Relaxed crystal structures

KF (Fm-3m), relaxed in r2SCAN0:
{"group": "Fm-3m", "cell": {"a": 5.297}, "sites": [["K", "4a", 0, 0, 0], ["F", "4b", 0.5, 0.5, 0.5]]}

K2AlF5 (P4/mmm), relaxed in r2SCAN0:
{"group": "P4/mmm", "cell": {"a": 5.885, "c": 3.664}, "sites": [["K", "2e", 0, 0.5, 0.5], ["Al", "1a", 0, 0, 0], ["F", "1b", 0, 0, 0.5], ["F", "4j", 0.213, 0.213, 0]]}

K3AlF6 (I4/m), relaxed in r2SCAN0:
{"group": "I4/m", "cell": {"a": 5.926, "c": 8.632}, "sites": [["Al", "2a", 0, 0, 0], ["K", "2b", 0, 0, 0.5], ["K", "4d", 0, 0.5, 0.25], ["F", "4e", 0, 0, 0.2095], ["F", "8h", 0.2674, 0.1437, 0]]}

KLiF2 (I-42d), relaxed in r2SCAN0:
{"group": "I-42d", "cell": {"a": 5.664, "c": 6.773}, "sites": [["Li", "4a", 0, 0, 0], ["K", "4b", 0, 0, 0.5], ["F", "8d", 0.146, 0.25, 0.125]]}

KLiF2 (P4/nmm), relaxed in r2SCAN0:
{"group": "P4/nmm", "origin": 2, "cell": {"a": 3.742, "c": 7.365}, "sites": [["K", "2c", 0.25, 0.25, 0.8138], ["Li", "2c", 0.25, 0.25, 0.4216], ["F", "2b", 0.75, 0.25, 0.5], ["F", "2c", 0.25, 0.25, 0.1708]]}

K3Mg2F7 (I4/mmm), relaxed in r2SCAN0:
{"group": "I4/mmm", "cell": {"a": 3.947, "c": 20.944}, "sites": [["K", "2b", 0, 0, 0.5], ["K", "4e", 0, 0, 0.3141], ["Mg", "4e", 0, 0, 0.095], ["F", "2a", 0, 0, 0], ["F", "8g", 0, 0.5, 0.0943], ["F", "4e", 0, 0, 0.1892]]}

K3Mg2F7 (I4/mmm), relaxed in PBE0:
{"group": "I4/mmm", "cell": {"a": 3.997, "c": 21.206}, "sites": [["K", "2b", 0, 0, 0.5], ["K", "4e", 0, 0, 0.3141], ["Mg", "4e", 0, 0, 0.0949], ["F", "2a", 0, 0, 0], ["F", "8g", 0, 0.5, 0.0943], ["F", "4e", 0, 0, 0.1889]]}

K3BF6 (I4/m), relaxed in r2SCAN0:
{"group": "I4/m", "cell": {"a": 5.751, "c": 8.165}, "sites": [["B", "2a", 0, 0, 0], ["K", "2b", 0, 0, 0.5], ["K", "4d", 0, 0.5, 0.25], ["F", "4e", 0, 0, 0.198], ["F", "8h", 0.2131, 0.1815, 0]]}

KNaF2 (P4/nmm), relaxed in r2SCAN0:
{"group": "P4/nmm", "origin": 2, "cell": {"a": 4.073, "c": 8}, "sites": [["K", "2c", 0.25, 0.25, 0.8276], ["Na", "2c", 0.25, 0.25, 0.4112], ["F", "2b", 0.75, 0.25, 0.5], ["F", "2c", 0.25, 0.25, 0.1428]]}
